Relaxed point defects in ErNi2Al3 (P6/mmm)

Each is one defect in a periodic cell, named by the atoms that it adds and removes. Nearby atoms may have rearranged, and its site needn't be the most stable one. Unless it was free, the lattice is the bulk crystal's, which may come from another functional.

One interstitial H atom (Al18Er6HNi12), relaxed in r2SCAN with the lattice free:
37
Lattice="0 0 -8.0521 -8.9337 -0.0038 0 -4.4636 7.733 0" pbc="T T T"
Er -13.389 7.72 -8.037
Al -6.275 -0.001 -6.042
Al -10.26 2.297 -6.042
Al -7.595 2.305 -6.042
Er -4.462 2.581 -6.042
Er -8.939 5.154 -6.042
Al -5.797 5.425 -6.042
Al -3.148 5.454 -6.042
H -13.203 7.478 -6.042
Al -7.128 7.728 -6.042
Ni -6.51 1.384 -4.031
Ni -2.403 1.382 -4.032
Ni -8.926 2.771 -4.032
Al -11.159 3.855 -4.029
Al -6.694 3.857 -4.023
Ni -4.459 4.928 -4.028
Ni -10.967 6.324 -4.028
Ni -6.871 6.331 -4.031
Er -13.389 7.72 -4.047
Al -8.923 7.725 -4.025
Al -10.256 2.292 -2.016
Al -7.595 2.291 -2.016
Er -4.457 2.567 -2.016
Er -8.924 5.143 -2.016
Al -12.058 5.413 -2.016
Al -5.788 5.419 -2.016
Al -10.727 7.721 -2.016
Al -7.116 7.723 -2.016
Ni -6.51 1.384 -0.002
Ni -2.403 1.382 -0.001
Ni -8.926 2.771 -0.001
Al -11.159 3.855 -0.003
Al -6.694 3.857 -0.009
Ni -4.459 4.928 -0.004
Ni -10.967 6.324 -0.005
Ni -6.871 6.331 -0.002
Al -8.923 7.725 -0.008

One interstitial F atom (Al36Er12FNi24), relaxed in r2SCAN with the lattice free:
73
Lattice="4.468 7.7388 0 4.468 -7.7388 0 0 0 -16.1326" pbc="T T T"
Ni 4.48 -4.923 -16.123
Ni 2.436 -1.382 -16.123
Ni 6.525 -1.382 -16.123
Ni 2.436 1.416 -16.123
Ni 6.525 1.416 -16.123
Ni 4.48 4.957 -16.123
Al 3.11 -5.348 -14.109
Er 4.48 -2.563 -14.109
Al 1.383 -2.357 -14.109
F 0.012 0.017 -14.109
Al 2.753 0.017 -14.109
Al 6.207 0.017 -14.109
Al 1.383 2.391 -14.109
Er 4.48 2.597 -14.109
Al 3.11 5.382 -14.109
Ni 4.48 -4.923 -12.095
Al 2.246 -3.852 -12.059
Ni 2.436 -1.382 -12.095
Ni 6.525 -1.382 -12.095
Al 4.48 0.017 -12.059
Ni 2.436 1.416 -12.095
Ni 6.525 1.416 -12.095
Al 2.246 3.886 -12.059
Ni 4.48 4.957 -12.095
Er 0.012 0.017 -11.997
Al 3.152 -5.422 -10.07
Er 4.48 -2.563 -10.062
Al 1.34 -2.283 -10.07
Al 2.668 0.017 -10.07
Al 6.293 0.017 -10.07
Al 1.34 2.317 -10.07
Er 4.48 2.597 -10.062
Al 3.152 5.456 -10.07
Ni 4.48 -4.925 -8.053
Al 2.246 -3.852 -8.06
Ni 2.434 -1.381 -8.053
Ni 6.526 -1.381 -8.053
Al 4.48 0.017 -8.06
Ni 2.434 1.415 -8.053
Ni 6.526 1.415 -8.053
Al 2.246 3.886 -8.06
Ni 4.48 4.959 -8.053
Er 0.012 0.017 -8.05
Al 3.151 -5.419 -6.042
Er 4.48 -2.563 -6.042
Al 1.342 -2.286 -6.042
Al 2.671 0.017 -6.042
Al 6.289 0.017 -6.042
Al 1.342 2.32 -6.042
Er 4.48 2.597 -6.042
Al 3.151 5.453 -6.042
Ni 4.48 -4.925 -4.031
Al 2.246 -3.852 -4.025
Ni 2.434 -1.381 -4.031
Ni 6.526 -1.381 -4.031
Er 0.012 0.017 -4.035
Al 4.48 0.017 -4.025
Ni 2.434 1.415 -4.031
Ni 6.526 1.415 -4.031
Al 2.246 3.886 -4.025
Ni 4.48 4.959 -4.031
Al 3.152 -5.422 -2.015
Er 4.48 -2.563 -2.022
Al 1.34 -2.283 -2.015
Al 2.668 0.017 -2.015
Al 6.293 0.017 -2.015
Al 1.34 2.317 -2.015
Er 4.48 2.597 -2.022
Al 3.152 5.456 -2.015
Er 0.012 0.017 -0.087
Al 2.246 -3.852 -0.025
Al 4.48 0.017 -0.025
Al 2.246 3.886 -0.025

One interstitial O atom (Al36Er12Ni24O), relaxed in r2SCAN with the lattice free:
73
Lattice="4.4742 7.7239 0 4.4742 -7.7239 0 0 0 -16.1266" pbc="T T T"
Er 4.462 -2.574 -14.143
Al 1.299 -2.214 -14.143
Al 7.625 -2.214 -14.143
Al 2.793 0.021 -14.143
Al 6.131 0.021 -14.143
Al 1.338 2.304 -14.143
Al 7.585 2.304 -14.143
Er 4.462 2.652 -14.143
O 4.462 6.943 -14.143
Ni 4.462 -4.974 -12.133
Al 2.244 -3.869 -12.132
Al 6.68 -3.869 -12.132
Ni 2.467 -1.42 -12.111
Ni 6.456 -1.42 -12.111
Al 4.462 0.019 -12.071
Ni 2.399 1.375 -12.13
Ni 6.525 1.375 -12.13
Ni 4.462 4.797 -12.076
Er 4.462 7.666 -12.126
Al 5.789 -5.441 -10.112
Er 4.462 -2.592 -10.097
Al 7.601 -2.318 -10.109
Al 2.635 -0.013 -10.103
Al 6.289 -0.013 -10.103
Al 7.609 2.283 -10.112
Er 4.462 2.559 -10.098
Al 5.797 5.406 -10.109
Ni 4.462 -4.954 -8.091
Al 6.696 -3.879 -8.094
Ni 2.411 -1.411 -8.088
Ni 6.513 -1.411 -8.088
Al 4.462 -0.014 -8.096
Ni 2.409 1.379 -8.09
Ni 6.514 1.379 -8.09
Al 6.702 3.845 -8.094
Ni 4.462 4.915 -8.087
Er 4.462 7.702 -8.097
Al 5.792 -5.442 -6.079
Er 4.462 -2.59 -6.079
Al 7.605 -2.314 -6.079
Al 2.652 -0.015 -6.079
Al 6.272 -0.015 -6.079
Al 7.606 2.282 -6.079
Er 4.462 2.558 -6.079
Al 5.793 5.409 -6.079
Ni 4.462 -4.954 -4.068
Al 6.696 -3.879 -4.065
Ni 2.411 -1.411 -4.071
Ni 6.513 -1.411 -4.071
Al 4.462 -0.014 -4.063
Ni 2.409 1.379 -4.069
Ni 6.514 1.379 -4.069
Al 6.702 3.845 -4.065
Ni 4.462 4.915 -4.072
Er 4.462 7.702 -4.062
Er 4.462 -2.592 -2.062
Al 2.635 -0.013 -2.056
Al 6.289 -0.013 -2.056
Er 4.462 2.559 -2.061
Al 5.789 -5.441 -2.047
Al 7.601 -2.318 -2.05
Al 7.609 2.283 -2.047
Al 5.797 5.406 -2.05
Al 4.462 0.019 -0.088
Ni 4.462 4.797 -0.083
Ni 4.462 -4.974 -0.026
Al 2.244 -3.869 -0.027
Al 6.68 -3.869 -0.027
Ni 2.467 -1.42 -0.048
Ni 6.456 -1.42 -0.048
Ni 2.399 1.375 -0.029
Ni 6.525 1.375 -0.029
Er 4.462 7.666 -0.033

One interstitial P atom (Al36Er12Ni24P), relaxed in r2SCAN with the lattice free:
73
Lattice="4.4607 7.7262 0 4.4607 -7.7262 0 0 0 -16.2742" pbc="T T T"
Er 0.018 -0.029 -16.272
Er 4.479 -2.604 -14.767
Al 2.671 -0.024 -14.277
Al 6.287 -0.024 -14.277
Al 1.348 2.266 -14.277
Al 7.61 2.266 -14.277
Er 4.479 2.547 -14.319
Al 3.157 5.398 -14.277
Al 5.801 5.398 -14.277
Ni 4.479 -4.875 -12.222
P 4.479 -2.604 -12.222
Ni 2.512 -1.469 -12.222
Ni 6.446 -1.469 -12.222
Er 0.018 -0.029 -12.222
Al 4.479 0.083 -12.222
Ni 2.41 1.352 -12.222
Ni 6.548 1.352 -12.222
Al 2.346 3.778 -12.222
Al 6.612 3.778 -12.222
Ni 4.479 4.935 -12.222
Al 2.671 -0.024 -10.167
Al 6.287 -0.024 -10.167
Al 1.348 2.266 -10.167
Al 7.61 2.266 -10.167
Al 3.157 5.398 -10.167
Al 5.801 5.398 -10.167
Er 4.479 2.547 -10.125
Er 4.479 -2.604 -9.677
Er 0.018 -0.029 -8.172
Ni 4.479 -4.984 -8.118
Ni 2.418 -1.414 -8.118
Ni 6.54 -1.414 -8.118
Al 4.479 0.028 -8.097
Ni 2.426 1.361 -8.131
Ni 6.532 1.361 -8.131
Al 2.298 3.806 -8.097
Al 6.66 3.806 -8.097
Ni 4.479 4.917 -8.131
Er 4.479 -2.604 -6.072
Al 2.667 -0.025 -6.102
Al 6.291 -0.025 -6.102
Al 1.346 2.263 -6.102
Al 7.612 2.263 -6.102
Er 4.479 2.546 -6.079
Al 3.158 5.401 -6.102
Al 5.8 5.401 -6.102
Ni 4.479 -4.964 -4.085
Ni 2.436 -1.425 -4.085
Ni 6.522 -1.425 -4.085
Er 0.018 -0.029 -4.085
Al 4.479 -0.024 -4.085
Ni 2.433 1.365 -4.085
Ni 6.525 1.365 -4.085
Al 2.253 3.832 -4.085
Al 6.705 3.832 -4.085
Ni 4.479 4.909 -4.085
Er 4.479 -2.604 -2.098
Al 2.667 -0.025 -2.068
Al 6.291 -0.025 -2.068
Al 1.346 2.263 -2.068
Al 7.612 2.263 -2.068
Er 4.479 2.546 -2.091
Al 3.158 5.401 -2.068
Al 5.8 5.401 -2.068
Ni 4.479 -4.984 -0.052
Ni 2.418 -1.414 -0.052
Ni 6.54 -1.414 -0.052
Al 4.479 0.028 -0.072
Al 2.298 3.806 -0.072
Al 6.66 3.806 -0.072
Ni 2.426 1.361 -0.038
Ni 6.532 1.361 -0.038
Ni 4.479 4.917 -0.038

One interstitial B atom (Al36BEr12Ni24), relaxed in r2SCAN with the lattice free:
73
Lattice="4.4493 7.7064 0 4.4493 -7.7064 0 0 0 -16.2282" pbc="T T T"
Al 3.131 -5.403 -14.193
Al 5.772 -5.403 -14.194
Al 1.325 -2.276 -14.193
Al 7.577 -2.276 -14.193
Al 2.646 0.012 -14.193
Al 6.257 0.012 -14.193
Er 4.451 2.582 -14.175
Er 4.451 -2.555 -13.796
Er 4.451 -7.693 -12.201
Ni 4.451 -4.924 -12.151
Ni 2.4 -1.371 -12.151
Ni 6.503 -1.371 -12.151
Ni 2.406 1.401 -12.157
Ni 6.497 1.401 -12.157
Ni 4.451 4.944 -12.157
Al 4.451 0.057 -12.137
Al 2.264 3.845 -12.136
Al 6.638 3.845 -12.136
Al 3.127 -5.403 -10.132
Al 5.775 -5.403 -10.132
Er 4.451 -2.555 -10.107
Al 1.323 -2.278 -10.132
Al 7.58 -2.278 -10.132
Al 2.647 0.015 -10.132
Al 6.256 0.015 -10.132
Er 4.451 2.582 -10.126
Er 4.451 -7.693 -8.115
Ni 4.451 -4.908 -8.115
Al 2.222 -3.842 -8.115
Ni 2.414 -1.379 -8.115
Ni 6.489 -1.379 -8.115
Al 4.451 0.018 -8.115
Ni 2.412 1.405 -8.115
Ni 6.491 1.405 -8.115
Al 2.231 3.864 -8.115
Ni 4.451 4.937 -8.115
Al 3.127 -5.403 -6.097
Al 5.775 -5.403 -6.097
Er 4.451 -2.555 -6.122
Al 1.323 -2.278 -6.097
Al 7.58 -2.278 -6.097
Al 2.647 0.015 -6.097
Al 6.256 0.015 -6.097
Er 4.451 2.582 -6.103
Ni 4.451 -4.924 -4.078
Ni 2.4 -1.371 -4.078
Ni 6.503 -1.371 -4.078
Al 4.451 0.057 -4.093
Ni 2.406 1.401 -4.072
Ni 6.497 1.401 -4.072
Al 2.264 3.845 -4.093
Al 6.638 3.845 -4.093
Ni 4.451 4.944 -4.072
Er 4.451 -7.693 -4.029
Er 4.451 -2.555 -2.433
Er 4.451 2.582 -2.054
Al 3.131 -5.403 -2.036
Al 5.772 -5.403 -2.036
Al 1.325 -2.276 -2.036
Al 7.577 -2.276 -2.036
Al 2.646 0.012 -2.036
Al 6.257 0.012 -2.036
Er 4.451 -7.693 0
Ni 4.451 -4.692 0
Al 2.232 -3.837 0
Al 6.671 -3.837 0
B 4.451 -2.555 0
Ni 2.601 -1.487 0
Ni 6.301 -1.487 0
Al 4.451 0.008 0
Ni 2.413 1.405 0
Ni 6.49 1.405 0
Ni 4.451 4.936 0

One interstitial C atom (Al36CEr12Ni24), relaxed in r2SCAN with the lattice free:
73
Lattice="-4.4346 -7.739 0 -8.9195 0.029 0 0 0 -16.1377" pbc="T T T"
Al -10.682 -7.681 -14.125
Al -5.712 -5.545 -14.125
Al -11.997 -5.402 -14.125
Er -8.796 -5.073 -14.125
C -6.687 -3.856 -14.125
Er -4.579 -2.638 -14.125
Al -1.377 -2.309 -14.125
Al -7.663 -2.166 -14.125
Al -2.693 -0.03 -14.125
Ni -6.854 -6.385 -12.065
Ni -10.931 -6.306 -12.089
Ni -4.414 -4.976 -12.065
Al -6.687 -3.856 -12.114
Al -2.228 -3.87 -12.092
Ni -8.961 -2.735 -12.065
Ni -2.444 -1.406 -12.089
Ni -6.521 -1.326 -12.065
Al -4.47 0.014 -12.092
Er -0.01 -0.001 -12.074
Al -10.707 -7.705 -10.068
Al -12.031 -5.412 -10.068
Al -5.772 -5.441 -10.089
Er -8.908 -5.138 -10.094
Er -4.466 -2.573 -10.094
Al -7.603 -2.27 -10.089
Al -1.343 -2.299 -10.068
Al -2.667 -0.006 -10.068
Ni -10.945 -6.314 -8.06
Ni -6.863 -6.329 -8.067
Ni -4.457 -4.94 -8.067
Al -6.687 -3.856 -8.085
Al -2.228 -3.87 -8.062
Ni -8.918 -2.771 -8.067
Ni -6.511 -1.382 -8.067
Ni -2.429 -1.397 -8.06
Al -4.47 0.014 -8.062
Er -0.01 -0.001 -8.08
Al -10.714 -7.717 -6.056
Al -5.782 -5.424 -6.056
Al -3.125 -5.441 -6.056
Er -8.91 -5.139 -6.056
Er -4.464 -2.572 -6.056
Al -7.593 -2.287 -6.056
Al -1.33 -2.299 -6.056
Al -2.661 0.005 -6.056
Ni -10.945 -6.314 -4.052
Al -2.228 -3.87 -4.051
Ni -2.429 -1.397 -4.052
Al -4.47 0.014 -4.051
Ni -6.863 -6.329 -4.045
Ni -4.457 -4.94 -4.045
Al -6.687 -3.856 -4.027
Ni -8.918 -2.771 -4.045
Ni -6.511 -1.382 -4.045
Er -0.01 -0.001 -4.032
Al -10.707 -7.705 -2.044
Al -12.031 -5.412 -2.044
Al -5.772 -5.441 -2.023
Er -8.908 -5.138 -2.018
Er -4.466 -2.573 -2.018
Al -7.603 -2.27 -2.023
Al -1.343 -2.299 -2.044
Al -2.667 -0.006 -2.044
Ni -6.854 -6.385 -0.047
Ni -10.931 -6.306 -0.024
Ni -4.414 -4.976 -0.047
Al -6.687 -3.856 0.001
Al -2.228 -3.87 -0.02
Ni -8.961 -2.735 -0.047
Ni -2.444 -1.406 -0.024
Ni -6.521 -1.326 -0.047
Al -4.47 0.014 -0.02
Er -0.01 -0.001 -0.038
